Relaxed structures: La3Ti2N6

Films of La3Ti2N6 with (101) faces were cut to different thicknesses. Each has the bulk's composition, and bare surfaces. Indices refer to the conventional cell of the ordered crystal (I4/mmm). The in-plane lattice was held at the bulk's, and all atoms relaxed.

La3Ti2N6 (I4/mmm), relaxed in PBEsol:
{"group": "I4/mmm", "cell": {"a": 3.924, "c": 20.247}, "sites": [["La", "2a", 0, 0, 0], ["La", "4e", 0, 0, 0.182], ["N", "4e", 0, 0, 0.3037], ["N", "8g", 0, 0.5, 0.0833], ["Ti", "4e", 0, 0, 0.3971]]}

The (101) surface of La3Ti2N6 (I4/mmm), 3.9 Å film, relaxed in r2SCAN:
11
Lattice="10.5943 0.0022 0 -0.7398 3.8874 0 0 0 16.2111" pbc="T T F"
N 8.601 3.651 6.532
Ti 8.586 1.634 6.813
N 6.806 1.295 7.437
La 4.453 0.847 7.475
N 1.973 2.389 7.722
La 0.741 0.141 8.106
N 9.363 1.782 8.489
La 6.883 3.324 8.736
N 4.53 2.876 8.775
Ti 2.75 2.537 9.398
N 2.735 0.52 9.679

The (101) surface of La3Ti2N6 (I4/mmm), 3.9 Å film, relaxed in PBEsol:
11
Lattice="10.4968 0.0004 0 -0.7337 3.855 0 0 0 16.2111" pbc="T T F"
N 8.525 3.62 6.541
Ti 8.507 1.619 6.804
N 6.736 1.282 7.441
La 4.398 0.837 7.487
N 1.947 2.368 7.73
La 0.734 0.14 8.106
N 9.284 1.767 8.481
La 6.832 3.298 8.725
N 4.495 2.853 8.77
Ti 2.724 2.516 9.407
N 2.706 0.515 9.67

The (101) surface of La3Ti2N6 (I4/mmm), 7.7 Å film, relaxed in r2SCAN:
22
Lattice="10.5943 0.0022 0 -0.7398 3.8874 0 0 0 20.0639" pbc="T T F"
N 8.556 3.642 6.421
Ti 8.457 1.61 6.676
N 6.719 1.279 7.349
La 4.385 0.834 7.593
N 2.079 2.41 7.76
La 0.724 0.138 7.986
N 9.326 1.775 8.348
La 6.968 3.34 8.784
N 4.534 2.877 9.195
Ti 2.701 2.528 9.603
N 2.711 0.516 9.798
N 9.366 3.796 10.266
Ti 9.376 1.784 10.46
N 7.543 1.435 10.869
La 5.108 0.972 11.279
N 2.75 2.538 11.716
La 1.498 0.285 12.078
N 9.998 1.903 12.303
La 7.692 3.478 12.47
N 5.357 3.034 12.715
Ti 3.619 2.703 13.388
N 3.521 0.67 13.642

The (101) surface of La3Ti2N6 (I4/mmm), 7.7 Å film, relaxed in PBEsol:
22
Lattice="10.4968 0.0004 0 -0.7337 3.855 0 0 0 20.0639" pbc="T T F"
N 8.475 3.61 6.455
Ti 8.373 1.594 6.694
N 6.65 1.266 7.391
La 4.326 0.823 7.626
N 2.05 2.387 7.772
La 0.711 0.135 8.005
N 9.246 1.76 8.363
La 6.906 3.312 8.802
N 4.487 2.851 9.206
Ti 2.657 2.503 9.62
N 2.667 0.508 9.8
N 9.297 3.767 10.264
Ti 9.308 1.771 10.444
N 7.478 1.423 10.857
La 5.059 0.963 11.261
N 2.718 2.515 11.701
La 1.49 0.284 12.059
N 9.915 1.887 12.292
La 7.639 3.451 12.437
N 5.315 3.009 12.673
Ti 3.591 2.681 13.37
N 3.49 0.664 13.609

The (101) surface of La3Ti2N6 (I4/mmm), 11.6 Å film, relaxed in r2SCAN:
33
Lattice="10.5943 0.0022 0 -0.7398 3.8874 0 0 0 23.9167" pbc="T T F"
N 8.553 3.642 6.417
Ti 8.444 1.607 6.669
N 6.723 1.279 7.35
La 4.35 0.828 7.567
N 2.183 2.43 7.679
La 0.722 0.137 7.953
N 9.351 1.78 8.341
La 6.95 3.337 8.807
N 4.563 2.883 9.303
Ti 2.722 2.532 9.6
N 2.738 0.521 9.695
N 9.354 3.794 10.244
Ti 9.323 1.774 10.41
N 7.513 1.43 10.845
La 5.06 0.963 11.297
N 2.736 2.535 11.682
La 1.481 0.282 11.958
N 10.081 1.919 12.235
La 7.757 3.49 12.62
N 5.304 3.024 13.071
Ti 3.494 2.679 13.507
N 3.463 0.659 13.673
N 0.224 0.043 14.222
Ti 10.095 1.921 14.316
N 8.254 1.571 14.614
La 5.867 1.116 15.11
N 3.466 2.674 15.576
La 2.241 0.426 15.964
N 0.039 2.022 16.238
La 8.467 3.626 16.35
N 6.094 3.174 16.566
Ti 4.373 2.846 17.248
N 4.264 0.812 17.5

The (101) surface of La3Ti2N6 (I4/mmm), 11.6 Å film, relaxed in PBEsol:
33
Lattice="10.4968 0.0004 0 -0.7337 3.855 0 0 0 23.9167" pbc="T T F"
N 8.47 3.609 6.466
Ti 8.36 1.591 6.703
N 6.652 1.266 7.407
La 4.302 0.819 7.618
N 2.141 2.405 7.712
La 0.709 0.135 7.99
N 9.263 1.763 8.371
La 6.889 3.308 8.842
N 4.512 2.856 9.318
Ti 2.672 2.506 9.625
N 2.691 0.512 9.715
N 9.279 3.763 10.256
Ti 9.248 1.76 10.415
N 7.44 1.416 10.859
La 5.006 0.953 11.305
N 2.703 2.512 11.68
La 1.468 0.279 11.958
N 9.996 1.902 12.237
La 7.692 3.461 12.611
N 5.259 2.998 13.058
Ti 3.45 2.654 13.502
N 3.419 0.651 13.661
N 0.244 0.046 14.202
Ti 10.027 1.908 14.292
N 8.186 1.558 14.599
La 5.809 1.106 15.075
N 3.435 2.651 15.545
La 2.226 0.424 15.926
N 0.061 2.009 16.205
La 8.397 3.595 16.299
N 6.047 3.148 16.509
Ti 4.338 2.823 17.214
N 4.228 0.805 17.45
